Relaxed structures: C2/c ZnSiO3(100) on P63/mmc WS2(0001)

1 cell of ZnSiO3(100) on 6 of WS2(0001), with [001] along [1-100]; the film is strained by +4.3% and +3.8% in the plane and −2.9% along its normal. The learned potential PET-MAD placed the film on the substrate, for up to three pairs of terminations. DFT then relaxed up to 6 Å on each side of the interface, with the rest of the substrate held and the rest of the film rigid, and the same atoms of each slab alone.

The interface (48 O, 48 S, 16 Si, 24 W and 16 Zn atoms), relaxed in r2SCAN+rVV10:
152
Lattice="0 5.4861 0 -9.5022 0 0 0 0 53.76" pbc="T T F"
S -7.917 0.913 6.718
S -4.75 0.913 6.718
S -1.582 0.913 6.718
S -9.501 3.656 6.718
S -6.334 3.656 6.718
S -3.166 3.656 6.718
W -6.335 1.827 8.28
W -3.168 1.827 8.28
W -0.001 1.827 8.28
W -7.919 4.57 8.28
W -4.752 4.57 8.28
W -1.584 4.57 8.28
S -7.918 0.914 9.842
S -4.751 0.914 9.842
S -1.584 0.914 9.842
S -6.335 3.657 9.842
S -3.167 3.657 9.842
S 0 3.657 9.842
S -6.335 1.829 12.895
S -3.167 1.829 12.895
S 0 1.829 12.895
S -7.918 4.572 12.895
S -4.751 4.572 12.895
S -1.584 4.572 12.895
W -7.918 0.914 14.457
W -4.751 0.914 14.457
W -1.584 0.914 14.457
W -6.335 3.657 14.457
W -3.167 3.657 14.457
W 0 3.657 14.457
S -6.335 1.829 16.019
S -3.167 1.829 16.019
S 0 1.829 16.019
S -7.918 4.572 16.019
S -4.751 4.572 16.019
S -1.584 4.572 16.019
S -7.918 0.914 19.105
S -4.751 0.914 19.105
S -1.584 0.914 19.105
S -6.335 3.657 19.105
S -3.167 3.657 19.105
S 0 3.657 19.105
W -6.335 1.829 20.666
W -3.167 1.829 20.666
W 0 1.829 20.666
W -7.918 4.572 20.666
W -4.751 4.572 20.666
W -1.584 4.572 20.666
S -7.918 0.914 22.228
S -4.751 0.914 22.228
S -1.584 0.914 22.228
S -6.335 3.657 22.228
S -3.167 3.657 22.228
S 0 3.657 22.228
S -6.339 0.016 25.325
S -3.171 0.011 25.33
S -4.753 2.75 25.328
S -1.589 2.752 25.34
S -0.013 0.022 25.35
S -7.93 2.756 25.354
W -6.323 1.835 26.896
W -3.174 1.838 26.899
W -0.024 1.85 26.918
W -7.913 4.601 26.895
W -4.758 4.583 26.887
W -1.604 4.576 26.902
S -7.904 2.767 28.442
S -6.322 0.014 28.468
S -3.189 0.008 28.457
S -0.013 0.003 28.451
S -4.752 2.758 28.46
S -1.612 2.755 28.484
Zn -7.598 3.336 30.782
Zn -0.287 4.833 30.969
O -1.871 0.108 31.164
O -9.455 2.895 31.292
O -7.908 5.255 31.267
O -4.107 1.194 31.447
O -3.955 3.945 31.426
O -6.244 2.547 31.625
Si -3.262 5.364 31.904
Si -4.707 2.601 32.003
Si -9.44 2.711 32.929
Si -7.841 5.436 32.91
O -8.537 1.385 33.272
O -8.78 4.156 33.427
O -3.159 5.328 33.542
O -1.379 2.493 33.612
O -4.557 2.616 33.638
O -6.396 5.255 33.597
Zn -4.991 0.924 34.649
Zn -1.817 0.903 34.626
Zn -2.807 3.643 34.606
Zn -5.994 3.664 34.632
O -6.439 2.078 35.637
O -1.365 4.814 35.639
O -3.076 1.997 35.739
O -4.724 4.75 35.734
O -8.451 0.351 35.922
O -8.845 3.098 35.904
Si -7.876 1.834 36.35
Si -9.426 4.574 36.35
Si -3.138 1.981 37.364
Si -4.687 4.722 37.365
O -4.115 0.721 37.793
O -3.713 3.461 37.809
O -1.695 1.677 38.041
O -7.861 1.797 37.987
O -6.138 4.44 38.036
O -9.463 4.516 37.984
Zn -0.218 2.794 39.047
Zn -7.598 0.084 39.067
Zn -1.325 0.057 39.056
Zn -6.487 2.821 39.061
O -9.453 1.082 40.13
O -6.118 1.201 40.075
O -7.848 3.849 40.132
O -1.673 3.924 40.079
O -3.7 2.161 40.324
O -4.094 4.908 40.305
Si -4.675 0.898 40.752
Si -3.124 3.644 40.752
Si -9.438 1.046 41.767
Si -7.889 3.791 41.766
O -8.866 2.53 42.195
O -8.464 5.271 42.211
O -4.712 0.84 42.386
O -1.387 0.763 42.438
O -6.446 3.486 42.443
O -3.109 3.606 42.389
Zn -2.795 1.946 43.481
Zn -5.978 1.95 43.508
Zn -5.042 4.684 43.467
Zn -1.841 4.699 43.485
O -6.445 0.358 44.495
O -1.379 3.105 44.486
O -3.078 0.326 44.586
O -4.73 3.092 44.582
O -8.442 4.068 44.614
O -8.868 1.335 44.726
Si -7.894 0.074 45.132
Si -9.427 2.817 45.111
Si -3.146 0.375 46.241
Si -4.624 3.092 46.236
O -3.669 1.854 46.622
O -4.056 4.566 46.663
O -9.357 2.959 46.757
O -8.005 5.403 46.763
O -1.754 0.363 47.007
O -5.972 2.72 46.996
Zn -7.513 3.546 47.109
Zn -0.387 4.765 47.099

The strained slab of C2/c ZnSiO3(100) alone (48 O, 16 Si and 16 Zn atoms), relaxed in r2SCAN+rVV10:
80
Lattice="0 5.4861 0 -9.5022 0 0 0 0 30.24" pbc="T T F"
O -1.879 0.109 7.128
Zn -7.433 3.572 7.095
Zn -0.321 4.802 7.086
O -6.091 2.468 7.21
O -9.318 2.948 7.409
O -7.977 5.373 7.409
O -3.796 3.771 7.509
O -4.155 1 7.566
Si -3.207 5.237 7.933
Si -4.684 2.472 7.955
Si -9.426 2.783 9.04
Si -7.897 0.042 9.056
O -8.435 1.534 9.438
O -4.738 2.526 9.606
O -8.902 4.288 9.553
O -3.063 5.225 9.579
O -1.368 2.476 9.675
O -6.447 5.225 9.682
Zn -5.052 0.912 10.703
Zn -1.851 0.888 10.674
Zn -5.973 3.645 10.702
Zn -2.758 3.637 10.695
O -6.436 2.082 11.736
O -1.386 4.829 11.739
O -3.099 2.015 11.791
O -4.729 4.763 11.793
O -8.461 0.366 11.986
O -8.855 3.113 11.968
Si -7.886 1.849 12.414
Si -9.436 4.589 12.414
Si -3.148 1.996 13.429
Si -4.697 4.737 13.43
O -4.125 0.735 13.857
O -3.723 3.475 13.873
O -9.473 4.531 14.049
O -1.705 1.691 14.105
O -7.87 1.811 14.051
O -6.148 4.454 14.1
Zn -7.608 0.098 15.132
Zn -1.334 0.072 15.121
Zn -6.496 2.836 15.125
Zn -0.228 2.809 15.111
O -6.128 1.215 16.139
O -1.683 3.938 16.144
O -9.463 1.097 16.194
O -7.858 3.864 16.196
O -3.71 2.176 16.388
O -4.104 4.922 16.37
Si -4.685 0.912 16.816
Si -3.134 3.659 16.816
Si -9.448 1.061 17.832
Si -7.899 3.806 17.831
O -8.876 2.545 18.259
O -8.475 5.285 18.275
O -1.397 0.778 18.502
O -4.722 0.855 18.451
O -6.456 3.501 18.508
O -3.119 3.621 18.453
Zn -2.805 1.961 19.546
Zn -5.052 4.699 19.531
Zn -1.851 4.714 19.549
Zn -5.988 1.965 19.573
O -6.455 0.372 20.559
O -4.74 3.107 20.646
O -1.389 3.119 20.551
O -3.088 0.34 20.651
O -8.452 4.083 20.678
O -8.878 1.35 20.79
Si -7.904 0.089 21.196
Si -9.437 2.832 21.175
Si -3.156 0.39 22.305
Si -4.634 3.107 22.301
O -3.679 1.869 22.686
O -4.066 4.58 22.727
O -9.367 2.974 22.821
O -8.015 5.418 22.828
O -1.764 0.378 23.072
O -5.982 2.734 23.061
Zn -7.523 3.561 23.173
Zn -0.397 4.78 23.163
